Relaxed structures: amorphous SiO2/HfO2 with an oxide layer of 75% Zr and 25% Ba

Each slab has the added oxide between SiO2 below and HfO2 above. Learned potentials melted, quenched and relaxed it. DFT then relaxed only its middle, for up to 12 steps.

A slab (Ba2Hf24O110Si24Zr6), relaxed in r2SCAN:
166
Lattice="10.5 0 0 0 10.5 0 0 0 29" pbc="T T F"
O 3.506 0.895 5.02
O 6.03 0.002 5.147
O 8.492 1.073 5.248
O 0.724 1.404 5.17
O 3.828 8.836 5.459
Si 4.524 10.298 5.683
Si 2.151 1.126 5.903
Si 9.848 1.529 6.028
O 1.508 7.546 6.021
Si 7.138 0.727 6.093
O 4.62 3.964 6.132
O 7.426 4.479 6.076
O 1.972 4.996 6.229
O 9.909 5.659 6.311
O 9.697 3.078 6.434
Si 2.565 8.672 6.503
O 1.912 10.171 6.625
O 6.497 2.115 6.664
Si 6.124 3.7 6.735
Si 0.924 6.165 6.695
O 2.488 2.455 6.799
Si 3.104 3.962 6.8
Si 8.919 4.444 6.782
O 4.598 0.019 7.321
O 9.974 0.565 7.341
O 7.571 10.186 7.277
O 3.237 8.404 7.978
Si 8.942 10.105 8.159
O 6.092 4.233 8.279
O 3.309 4.565 8.265
O 0.801 6.593 8.264
O 8.658 4.427 8.401
O 9.435 8.549 8.393
Si 4.135 9.627 8.606
Si 4.78 4.897 9.022
O 5.146 6.467 9.127
Si 0.025 7.636 9.239
O 5.405 9.063 9.411
O 8.691 0.257 9.614
O 3.103 10.374 9.629
Si 8.257 3.918 9.876
O 1.284 8.38 9.986
Si 5.595 7.615 10.217
O 7.091 2.766 10.28
O 9.681 3.427 10.405
O 9.691 6.941 10.45
O 4.807 4.273 10.53
O 0.611 0.229 10.602
Si 1.905 9.785 10.573
O 7.164 7.759 10.665
O 7.409 5.028 10.783
Si 9.535 0.129 11.004
Si 6.271 3.888 11.2
O 4.649 7.599 11.471
Si 8.581 7.646 11.457
O 9.087 9.215 11.66
Si 10.02 2.839 11.882
O 9.267 1.368 11.985
O 1.115 2.755 11.95
O 2.571 9.539 12.02
Ba 2.512 6.447 12.065
Ba 5.705 10.062 12.41
O 6.078 3.581 12.741
O 9.331 3.893 12.904
O 8.582 6.937 12.893
O 4.172 1.818 13.089
Zr 2.283 2.582 13.57
O 2.803 4.507 13.579
Si 2.371 9.471 13.693
Si 5.441 2.54 13.852
O 1.482 8.144 13.922
O 6.641 8.216 13.98
O 1.702 0.39 14.088
O 6.528 1.415 14.257
O 3.89 9.318 14.284
Si 7.933 7.312 14.4
O 0.193 2.515 14.487
Si 9.674 3.794 14.502
O 4.706 6.467 14.953
O 10.171 5.221 15.109
O 4.915 3.272 15.186
O 9.067 8.215 15.169
O 8.434 3.312 15.436
O 7.606 6.138 15.446
Zr 3.478 5.071 15.489
Zr 5.207 8.278 15.498
O 2.312 2.788 15.586
Zr 0.48 7.28 15.656
O 9.106 0.494 15.911
Hf 0.649 0.971 15.869
O 2.135 6.398 16.078
Hf 7.368 1.513 16.215
O 6.796 9.475 16.312
O 0.573 9.342 16.457
Hf 3.81 2.18 16.81
O 2.452 0.598 16.869
O 5.41 1.002 16.918
Zr 8.549 4.884 16.973
Hf 8.854 9.239 17.094
O 3.887 4.377 17.317
O 9.976 6.971 17.443
O 4.649 8.219 17.46
O 7.259 3.076 17.57
O 0.231 1.377 17.843
O 10.151 4.148 17.997
O 7.706 0.572 18.148
Hf 5.939 9.841 18.293
O 7.441 5.54 18.411
O 7.47 8.418 18.453
Hf 1.451 10.216 18.523
O 3.515 2.47 18.707
O 10.154 9.163 18.812
O 3.596 9.98 18.901
O 2.311 6.265 19.092
Hf 0.247 2.792 19.296
Hf 3.625 4.581 19.329
Hf 3.713 7.777 19.278
Hf 7.052 2.336 19.404
Hf 0.203 7.265 19.362
O 4.924 6.166 19.54
O 5.705 0.828 19.741
Zr 7.011 6.89 19.718
O 1.67 1.067 19.933
O 1.825 8.577 19.955
Hf 3.735 1.103 20.094
O 8.883 2.868 20.081
O 5.429 3.463 20.078
O 1.862 3.744 20.095
O 5.492 8.581 20.066
O 8.983 7.045 20.231
O 0.161 4.949 21.702
O 7.151 4.949 21.698
O 3.646 4.95 21.702
O 0.16 10.201 21.705
O 3.655 10.199 21.709
O 7.158 10.2 21.711
O 0.16 2.423 21.904
O 3.658 2.422 21.902
O 7.162 2.424 21.899
O 0.154 7.675 21.897
O 3.654 7.674 21.903
O 7.155 7.673 21.894
Hf 1.908 3.54 22.19
Hf 5.408 3.539 22.183
Hf 8.911 3.538 22.186
Hf 1.904 8.791 22.19
Hf 5.405 8.791 22.193
Hf 8.906 8.791 22.189
Hf 0.16 0.952 23.293
Hf 3.659 0.954 23.293
Hf 7.161 0.956 23.293
Hf 0.154 6.205 23.287
Hf 3.651 6.201 23.287
Hf 7.153 6.204 23.282
O 1.911 2.103 23.72
O 5.412 2.103 23.713
O 8.909 2.104 23.72
O 1.905 4.911 23.664
O 5.401 4.91 23.652
O 8.905 4.913 23.653
O 1.9 7.353 23.717
O 5.406 7.351 23.715
O 8.901 7.353 23.714
O 1.907 10.16 23.665
O 5.408 10.161 23.666
O 8.913 10.16 23.663

A slab (Ba2Hf24O110Si24Zr6), relaxed in r2SCAN:
166
Lattice="10.5 0 0 0 10.5 0 0 0 29" pbc="T T F"
O 4.682 3.587 5.088
O 3.889 1.062 5.172
O 7.399 4.626 5.199
O 5.248 6.187 5.165
O 4.439 8.883 5.262
O 2.062 2.992 5.524
O 0.279 1.008 5.604
Si 5.783 4.693 5.583
Si 3.622 2.554 5.811
O 9.86 3.636 5.776
O 9.553 6.292 5.934
O 8.658 9.953 5.86
Si 5.192 7.603 5.96
Si 4.602 10.347 5.969
O 6.201 0.14 6.136
Si 0.587 2.57 6.096
Si 8.778 4.847 6.1
O 6.732 8.081 6.237
O 0.325 8.695 6.371
Si 10.162 10.208 6.402
Si 7.301 9.563 6.639
Si 10.303 7.266 7.025
O 5.727 4.439 7.175
O 4.367 7.405 7.33
O 3.867 2.398 7.43
O 4.069 10.345 7.514
O 8.222 4.952 7.647
O 1.017 6.368 7.641
O 0.714 2.523 7.712
O 10.142 0.188 7.956
O 7.586 9.566 8.242
Si 6.739 4.906 8.333
O 9.318 7.638 8.269
Si 4.22 1.172 8.456
Si 10.347 1.604 8.723
Si 4.479 6.776 8.803
O 5.818 1.367 8.869
O 8.707 1.972 8.97
Si 1.646 5.69 9.03
O 3.258 5.816 9.033
O 5.917 6.038 9.064
Si 8.379 8.573 9.245
O 1.549 4.098 9.324
Si 7.161 2.085 9.513
O 6.83 3.708 9.474
O 3.139 1.483 9.586
O 4.659 7.999 9.868
O 0.675 1.836 10.104
Si 2.12 2.704 10.089
O 7.291 7.848 10.193
O 9.312 9.479 10.194
O 1.033 6.515 10.272
Si 5.86 8.118 11.013
O 7.081 1.64 11.081
O 2.779 3.236 11.426
O 5.966 9.706 11.481
Si 1.368 7.229 11.715
O 0.892 8.78 11.654
Si 9.859 9.309 11.701
Ba 5.366 4.079 12.028
Si 6.372 0.605 12.159
O 2.861 7.004 12.172
O 5.554 7.093 12.202
O 9.776 0.262 12.386
O 8.937 8.159 12.406
O 0.36 6.486 12.775
O 5.214 1.415 12.936
Ba 0.819 3.825 12.881
O 7.416 0.451 13.434
Si 9.41 6.955 13.417
O 8.628 5.523 13.451
Si 9.022 0.82 13.733
O 9.249 2.406 13.884
Zr 3.983 6.743 13.866
O 5.374 5.362 14.182
O 2.572 5.236 14.256
O 6.753 3.277 14.712
O 9.506 7.626 14.855
O 3.845 8.423 14.885
O 9.543 10.426 14.938
Zr 5.814 1.462 14.993
Zr 8.652 4.22 14.998
O 0.116 4.388 15.381
O 1.671 9.709 15.736
O 4.242 0.23 16.031
O 4.508 2.763 16.012
Zr 5.619 4.582 16.032
Zr 10.326 9.014 16.042
Si 3.249 9.41 16.025
Zr 1.887 5.146 16.117
O 7.328 1.086 16.154
O 7.58 5.363 16.25
O 4.007 5.931 16.308
O 1.019 6.976 16.441
O 1.874 3.418 17.546
O 3.249 8.684 17.524
O 9.819 0.112 17.749
O 9.367 8.057 17.742
Hf 4.332 1.599 17.825
O 6.181 2.943 17.796
O 9.405 2.724 17.885
O 6.015 7.971 17.905
O 5.855 5.486 18.034
O 2.479 0.733 18.067
Hf 7.684 1.551 18.087
O 9.427 5.515 18.137
O 5.895 0.374 18.19
O 2.366 5.873 18.224
Hf 7.662 6.704 18.203
Hf 4.269 6.868 18.229
Hf 0.683 1.708 18.276
Hf 0.493 6.773 18.374
O 4.077 3.048 19.28
O 0.864 8.408 19.426
Hf 9.484 9.468 19.435
Hf 2.615 9.646 19.449
Hf 5.924 4.091 19.522
Hf 9.378 4.06 19.539
Hf 2.394 4.246 19.471
Hf 5.975 9.348 19.493
O 7.784 8.231 19.662
O 7.874 0.283 19.795
O 0.692 3.001 19.801
O 7.667 2.973 19.772
O 4.192 8.269 19.77
O 0.692 0.366 19.927
O 4.205 5.522 19.94
O 7.614 5.53 19.901
O 4.203 0.324 19.965
O 0.656 5.515 20.005
O 2.455 4.396 21.602
O 5.954 4.396 21.601
O 9.449 4.397 21.605
O 2.465 9.646 21.598
O 5.966 9.646 21.603
O 9.46 9.648 21.599
O 2.458 1.675 21.792
O 5.959 1.674 21.799
O 9.458 1.678 21.796
O 2.459 6.924 21.796
O 5.961 6.925 21.798
O 9.46 6.925 21.797
Hf 0.708 0.563 22.078
Hf 4.208 0.561 22.082
Hf 7.709 0.561 22.085
Hf 0.708 5.812 22.085
Hf 4.209 5.812 22.083
Hf 7.708 5.81 22.086
Hf 2.455 3.147 23.185
Hf 5.955 3.149 23.187
Hf 9.455 3.148 23.189
Hf 2.462 8.399 23.184
Hf 5.963 8.398 23.188
Hf 9.462 8.399 23.186
O 0.707 2 23.609
O 4.203 2.003 23.608
O 7.707 2.001 23.613
O 0.701 4.443 23.559
O 4.204 4.446 23.559
O 7.699 4.443 23.562
O 0.712 7.252 23.612
O 4.21 7.255 23.608
O 7.713 7.251 23.613
O 0.711 9.694 23.551
O 4.213 9.697 23.559
O 7.714 9.694 23.561

A slab (Ba2Hf24O110Si24Zr6), relaxed in r2SCAN:
166
Lattice="10.5 0 0 0 10.5 0 0 0 29" pbc="T T F"
O 6.337 0.711 5.142
O 6.951 3.549 5.072
O 4.456 2.57 5.442
O 8.089 6.135 5.397
O 9.718 8.455 5.454
Si 6.037 2.273 5.583
O 7.079 8.586 5.624
O 1.895 8.942 5.606
O 0.237 0.528 5.749
Si 7.242 4.876 6.044
Si 8.378 7.651 5.989
Si 0.393 9.435 6.048
O 2.039 2.406 6.079
O 3.613 6.975 6.133
O 4.548 9.423 6.113
Si 6.135 9.835 6.063
O 5.799 5.492 6.438
Si 3.227 8.515 6.461
O 9.952 2.892 6.57
Si 0.662 1.818 6.655
Si 3.451 2.865 6.698
O 3.433 4.455 6.98
Si 4.321 5.8 7.004
O 6.229 2.314 7.181
O 8.01 4.345 7.389
O 8.595 7.397 7.577
O 6.647 10.227 7.561
O 0.296 9.447 7.661
Si 8.977 3.139 7.853
O 2.76 8.645 8.035
O 3.767 2.085 8.115
Si 6.831 1.205 8.181
O 0.946 1.65 8.266
O 8.358 1.677 8.284
O 4.397 6.359 8.5
Si 1.286 8.733 8.722
O 0.512 7.299 8.899
Si 9.38 7.254 8.973
O 9.768 3.584 9.172
O 5.896 1.445 9.519
Si 4.365 2.058 9.629
Si 0.558 0.899 9.709
O 8.946 5.96 9.74
O 8.998 8.542 9.839
O 1.347 9.938 9.849
O 4.217 3.614 10.019
O 1.64 4.554 10.024
Si 5.071 6.372 9.998
O 6.259 5.289 10.133
O 9.552 0.495 10.29
Si 0.327 3.669 10.409
O 5.719 7.758 10.647
O 0.889 2.15 10.698
O 3.579 1.234 10.816
Si 3.093 4.531 10.763
O 3.759 6.01 10.886
Si 9.072 9.617 10.998
Zr 7.926 5.043 11.151
O 9.934 4.26 11.615
O 7.569 9.498 11.63
Si 6.747 8.085 11.88
O 2.906 3.951 12.218
O 7.7 6.767 12.201
O 10.14 9.252 12.196
Si 3.266 0.87 12.387
O 1.706 0.419 12.734
O 7.348 3.75 12.654
O 4.152 10.056 12.76
Si 0.396 10.16 13.3
O 6.111 8.313 13.367
O 3.702 1.93 13.544
O 9.839 0.84 13.755
Zr 3.933 4.08 13.929
Ba 10.313 5.213 13.985
O 5.224 5.645 14.043
Si 7.32 3.69 14.253
Zr 5.321 10.109 14.331
O 2.248 5.022 14.397
O 0.722 9.368 14.678
O 7.284 0.292 14.754
O 5.903 3.105 14.798
O 7.808 5.138 14.821
Si 8.722 1.092 14.896
O 8.475 2.675 14.867
Zr 6.572 6.754 14.86
O 8.461 8.201 15.59
Ba 1.903 1.558 15.779
O 5.732 8.631 15.774
O 4.58 0.559 15.926
O 3.622 3.644 16.05
O 0.624 6.783 16.114
O 9.261 0.441 16.317
O 3.559 6.788 16.267
Hf 10.367 8.501 16.29
O 0.545 3.946 16.379
Zr 2.174 5.357 16.375
Hf 5.225 2.54 16.684
Zr 7.417 9.603 16.652
O 6.475 6.371 16.978
Hf 4.817 7.433 17.528
O 6.523 1.01 17.659
O 6.458 3.589 17.766
O 0.872 9.491 17.797
O 8.824 9.1 18.111
O 1.066 1.912 18.167
O 3.9 1.851 18.154
O 3.568 8.919 18.246
O 6.196 9.009 18.237
Hf 10.475 3.945 18.321
O 1.799 5.143 18.367
O 9.033 2.404 18.465
O 8.909 5.175 18.529
Hf 4.711 0.068 18.599
Hf 10.013 0.553 18.551
Hf 7.006 5.352 18.83
O 4.588 6.138 19.001
Hf 7.279 2.062 19.356
Hf 1.991 9.124 19.533
Hf 2.393 2.109 19.77
Hf 7.535 9.066 19.803
O 8.513 0.406 19.875
O 3.244 0.205 19.991
Hf 2.964 5.509 19.988
O 6.989 7.157 19.98
O 0.737 0.17 20.114
O 6.08 0.222 20.106
O 0.847 3.547 20.146
O 3.483 3.665 20.07
O 1.713 7.263 20.119
O 6.671 3.79 20.169
O 4.568 1.982 21.762
O 9.819 1.982 21.756
O 4.568 5.482 21.763
O 9.819 5.483 21.757
O 4.569 8.981 21.762
O 9.82 8.981 21.758
O 1.846 1.977 21.957
O 7.094 1.977 21.958
O 1.846 5.477 21.956
O 7.095 5.478 21.957
O 1.848 8.977 21.954
O 7.097 8.976 21.958
Hf 0.734 0.227 22.241
Hf 5.984 0.226 22.247
Hf 0.734 3.727 22.241
Hf 5.983 3.727 22.246
Hf 0.734 7.227 22.24
Hf 5.983 7.227 22.246
Hf 3.319 1.976 23.347
Hf 8.572 1.976 23.341
Hf 3.318 5.476 23.346
Hf 8.57 5.477 23.343
Hf 3.319 8.975 23.345
Hf 8.572 8.975 23.344
O 4.615 0.229 23.719
O 9.866 0.231 23.714
O 4.615 3.729 23.72
O 9.866 3.728 23.713
O 4.614 7.23 23.72
O 9.867 7.23 23.715
O 2.174 0.227 23.769
O 7.426 0.226 23.77
O 2.174 3.728 23.768
O 7.426 3.727 23.768
O 2.173 7.227 23.767
O 7.426 7.226 23.771

A slab (Ba2Hf24O110Si24Zr6), relaxed in r2SCAN:
166
Lattice="10.5 0 0 0 10.5 0 0 0 30" pbc="T T F"
O 7.549 8.555 5.496
O 10.416 8.448 5.633
O 9.002 6.321 5.677
O 5.518 10.246 5.84
O 6.22 2.295 6.027
Si 8.935 7.883 6.037
O 3.552 1.296 6.137
O 8.865 1.651 6.221
O 2.268 9.375 6.249
O 2.024 6.709 6.29
O 0.997 1.225 6.366
O 0.493 4.634 6.436
Si 5.123 1.172 6.518
O 8.237 4.099 6.487
Si 1.264 8.144 6.536
Si 6.49 9.203 6.575
Si 7.66 2.62 6.739
Si 9.44 5.14 6.705
Si 2.34 0.419 6.772
Si 10.136 1.412 7.191
Si 1.809 5.321 7.156
O 5.609 8.139 7.43
O 3.163 4.462 7.458
O 8.773 8.165 7.646
O 7.305 10.165 7.623
O 9.89 0.076 8.069
O 0.75 8.021 8.085
O 5.156 1.197 8.155
O 10.246 2.674 8.219
O 9.471 5.821 8.183
O 7.465 2.416 8.344
Si 8.641 9.618 8.348
O 2.434 0.303 8.381
O 1.423 5.681 8.709
O 5.323 3.706 8.856
Si 4.047 4.688 8.85
O 4.529 6.225 8.862
Si 0.167 6.698 8.882
Si 5.025 7.752 8.906
Si 6.013 2.256 9.053
O 3.753 8.69 9.323
Si 3.124 10.119 9.68
Si 10.226 2.683 9.867
O 8.381 9.518 9.913
O 6.211 7.944 9.969
O 3.229 4.251 10.154
O 10.236 7.01 10.436
O 4.265 0.399 10.473
O 0.138 1.264 10.498
O 8.751 2.99 10.469
O 0.649 3.844 10.544
O 6.247 1.89 10.595
Si 7.236 8.84 10.838
O 1.957 10.006 10.798
Si 2.15 3.772 11.257
O 8.375 5.319 11.351
Si 5.483 0.743 11.46
Si 1.328 0.869 11.533
O 2.334 2.162 11.536
Si 9.145 6.703 11.662
O 6.442 9.956 11.651
Si 8.604 3.813 11.825
O 8.058 7.867 11.797
O 2.294 4.715 12.534
O 4.993 1.215 12.872
Ba 1.608 8.149 12.899
O 0.98 0.335 12.977
O 9.902 6.648 13.091
O 8.757 3.284 13.238
O 5.707 3.55 13.836
O 7.587 6.07 14.197
Si 5.217 2.055 14.265
O 1.172 2.9 14.46
Zr 2.398 4.478 14.626
Si 8.995 6.722 14.577
O 4.652 6.788 14.618
O 2.54 9.476 14.832
Zr 1.692 0.977 14.919
O 3.696 2.041 14.915
Hf 5.869 5.238 14.921
O 1.948 6.489 14.983
O 8.998 8.282 14.977
O 6.333 1.303 15.176
O 10.265 0.574 15.622
O 9.808 5.855 15.686
O 4.085 4.427 15.76
Zr 3.533 7.978 15.78
Ba 9.249 3.168 15.871
O 5.064 9.125 16.171
Zr 9.549 9.492 16.516
O 1.681 4.372 16.642
O 6.805 4.829 16.597
Zr 5.994 0.138 16.862
O 1.966 1.506 16.865
Zr 0.99 6.221 16.878
O 0.592 8.375 16.858
Hf 3.524 2.949 17.143
O 4.808 1.548 17.447
O 7.725 9.517 17.538
O 2.707 7.353 17.563
O 10.127 2.679 18.424
O 4.739 3.987 18.451
Hf 6.488 5.035 18.545
O 10.39 10.136 18.567
Hf 1.152 1.434 18.728
O 5.355 6.815 18.69
O 0.367 6.702 18.781
O 5.465 9.867 18.767
Hf 1.44 8.562 18.922
O 7.936 6.533 18.955
O 2.631 2.696 19.082
Hf 6.717 8.291 19.098
O 2.485 10.365 19.155
O 7.715 3.767 19.292
Hf 9.238 3.023 20.195
Hf 9.502 6.72 20.236
O 2.95 8.205 20.227
Hf 4.176 10.092 20.247
O 8.16 1.275 20.323
Hf 4.076 3.411 20.302
Hf 4.088 6.572 20.332
O 8.207 8.589 20.377
Hf 9.313 10.267 20.362
O 2.909 5.045 20.461
O 0.296 1.367 20.706
O 4.829 1.449 20.708
O 10.119 4.882 20.724
O 5.528 4.959 20.734
O 0.251 8.44 20.686
O 5.48 8.397 20.795
O 4.23 3.174 22.411
O 9.482 3.178 22.401
O 4.231 6.671 22.41
O 9.482 6.67 22.401
O 4.235 10.171 22.409
O 9.486 10.17 22.401
O 1.51 3.166 22.603
O 6.757 3.17 22.606
O 1.51 6.666 22.605
O 6.759 6.669 22.606
O 1.512 10.166 22.6
O 6.76 10.169 22.602
Hf 0.4 1.415 22.885
Hf 5.647 1.418 22.894
Hf 0.396 4.916 22.888
Hf 5.645 4.92 22.896
Hf 0.399 8.415 22.885
Hf 5.648 8.419 22.894
Hf 2.98 3.165 23.995
Hf 8.235 3.169 23.988
Hf 2.982 6.665 23.995
Hf 8.236 6.667 23.989
Hf 2.982 10.165 23.992
Hf 8.236 10.167 23.986
O 1.835 1.414 24.416
O 4.278 1.419 24.366
O 7.09 1.418 24.416
O 9.53 1.421 24.355
O 1.834 4.914 24.418
O 4.275 4.92 24.369
O 7.088 4.919 24.419
O 9.528 4.921 24.362
O 1.835 8.417 24.416
O 4.277 8.418 24.366
O 7.089 8.42 24.417
O 9.53 8.418 24.357

A slab (Ba2Hf24O110Si24Zr6), relaxed in r2SCAN:
166
Lattice="10.5 0 0 0 10.5 0 0 0 29" pbc="T T F"
O 5.884 4.93 5.143
O 6.747 2.186 5.23
O 7.482 9.965 5.296
O 4.007 6.961 5.428
O 6.456 7.503 5.441
O 4.28 2.982 5.592
O 2.08 8.963 5.636
O 2.395 1.121 5.712
Si 5.82 3.424 5.799
O 1.711 3.65 5.796
O 1.597 6.34 5.765
Si 5.43 6.338 5.871
Si 7.099 0.85 6.096
Si 2.645 7.499 6.117
Si 7.484 8.54 6.108
Si 2.865 2.581 6.233
O 9.919 5.189 6.215
O 8.898 7.745 6.154
Si 1.023 4.974 6.407
Si 1.762 10.338 6.466
O 0.201 0.15 6.796
O 5.765 0.5 6.996
Si 9.241 6.435 7.044
O 8.332 1.097 7.116
O 6.34 3.605 7.34
O 5.428 6.012 7.486
O 7.943 5.783 7.736
O 2.886 7.628 7.722
O 7.07 8.876 7.656
O 3.097 2.569 7.832
Si 9.657 0.679 7.926
O 2.472 10.2 7.91
O 1.308 4.886 8.009
Si 6.574 5.019 8.123
O 10.321 6.966 8.166
Si 6.027 9.979 8.246
Si 3.154 8.936 8.644
O 10.076 2.051 8.721
Si 2.409 3.798 8.721
O 4.735 9.194 8.774
O 9.081 10.3 9.16
O 3.514 4.715 9.447
O 6.602 4.508 9.645
O 6.556 0.034 9.671
Si 0.214 6.853 9.752
O 1.755 2.973 9.911
O 1.774 6.556 10.005
Si 0.403 2.156 10.124
O 2.537 9.111 10.149
Si 8.033 0.443 10.263
O 7.855 2.072 10.256
O 0.782 0.607 10.423
O 0.033 8.36 10.416
O 9.841 5.679 10.457
Si 3.015 5.732 10.613
Si 6.965 3.372 10.788
Si 1.111 9.557 10.813
O 4.319 6.61 10.987
O 10.197 3.069 11.264
Si 9.573 4.546 11.617
O 5.779 2.869 11.697
O 8.337 10.301 11.708
O 7.98 4.245 11.759
O 2.417 5.045 11.96
Ba 5.174 0.434 12.231
O 1.008 9.65 12.411
Si 4.496 7.094 12.542
O 5.885 7.807 12.842
O 3.229 8.026 12.841
O 10.007 5.141 13.035
Zr 9.519 9.295 13.216
Si 2.934 4.908 13.503
O 4.365 5.743 13.512
O 2.918 0.716 13.693
O 3.337 3.359 13.73
O 8.351 7.932 13.98
Zr 2.355 9.249 14.145
Ba 6.53 3.867 14.241
O 0.511 8.076 14.232
O 9.619 0.15 14.542
O 5.887 1.399 14.472
Si 2.702 2.09 14.543
O 1.912 5.472 14.615
Zr 10.495 6.18 14.642
Hf 6.5 7.971 14.797
O 1.15 2.341 14.89
O 4.624 9.207 14.865
O 6.702 6.223 15.617
Hf 5.213 0.33 15.882
Zr 10.168 1.442 15.904
O 3.57 1.989 15.912
O 9.314 5.571 16.042
O 2.104 9.502 16.041
O 6.958 9.55 15.966
O 8.665 2.685 16.091
Hf 7.85 6.019 17.371
O 1.05 1.128 17.486
O 9.056 7.775 17.529
O 9.042 0.553 17.583
O 6.357 0.845 17.628
O 3.97 4.213 17.632
O 3.849 7.453 17.637
O 3.809 0.362 17.689
O 1.412 4.114 17.706
O 6.873 4.129 17.665
O 1.318 7.41 17.749
Zr 2.771 2.424 17.847
O 6.579 7.637 17.78
Hf 7.785 2.313 17.895
Hf 2.663 9.097 17.911
Zr 7.838 9.333 17.931
Hf 2.708 5.792 18.114
O 9.386 5.661 18.916
O 9.379 2.538 19.118
Hf 10.376 7.542 19.11
Hf 0.005 0.632 19.186
Hf 5.385 4.151 19.193
Hf 5.24 7.517 19.25
Hf 5.135 0.537 19.291
O 4.137 2.351 19.341
Hf 0.149 4.114 19.272
O 9.388 9.367 19.426
O 4.12 9.231 19.501
O 1.391 9.501 19.485
O 4.077 5.811 19.582
O 6.654 9.486 19.628
O 1.417 2.338 19.693
O 6.649 2.392 19.682
O 1.38 5.823 19.72
O 6.617 5.84 19.653
O 0.249 0.63 21.327
O 5.501 0.627 21.329
O 0.245 4.117 21.337
O 5.496 4.117 21.331
O 0.248 7.616 21.327
O 5.499 7.618 21.325
O 2.774 0.62 21.518
O 8.024 0.624 21.526
O 2.77 4.116 21.531
O 8.021 4.121 21.534
O 2.77 7.614 21.516
O 8.021 7.622 21.522
Hf 1.654 2.367 21.817
Hf 6.906 2.371 21.819
Hf 1.653 5.865 21.816
Hf 6.906 5.87 21.814
Hf 1.658 9.368 21.804
Hf 6.909 9.372 21.812
Hf 4.24 0.617 22.909
Hf 9.493 0.621 22.912
Hf 4.241 4.115 22.914
Hf 9.49 4.12 22.92
Hf 4.239 7.615 22.904
Hf 9.49 7.62 22.909
O 0.282 2.367 23.291
O 3.09 2.363 23.343
O 5.53 2.369 23.288
O 8.342 2.37 23.348
O 0.28 5.872 23.288
O 3.091 5.87 23.34
O 5.529 5.869 23.281
O 8.34 5.875 23.342
O 0.281 9.372 23.271
O 3.091 9.365 23.329
O 5.529 9.368 23.276
O 8.343 9.371 23.34
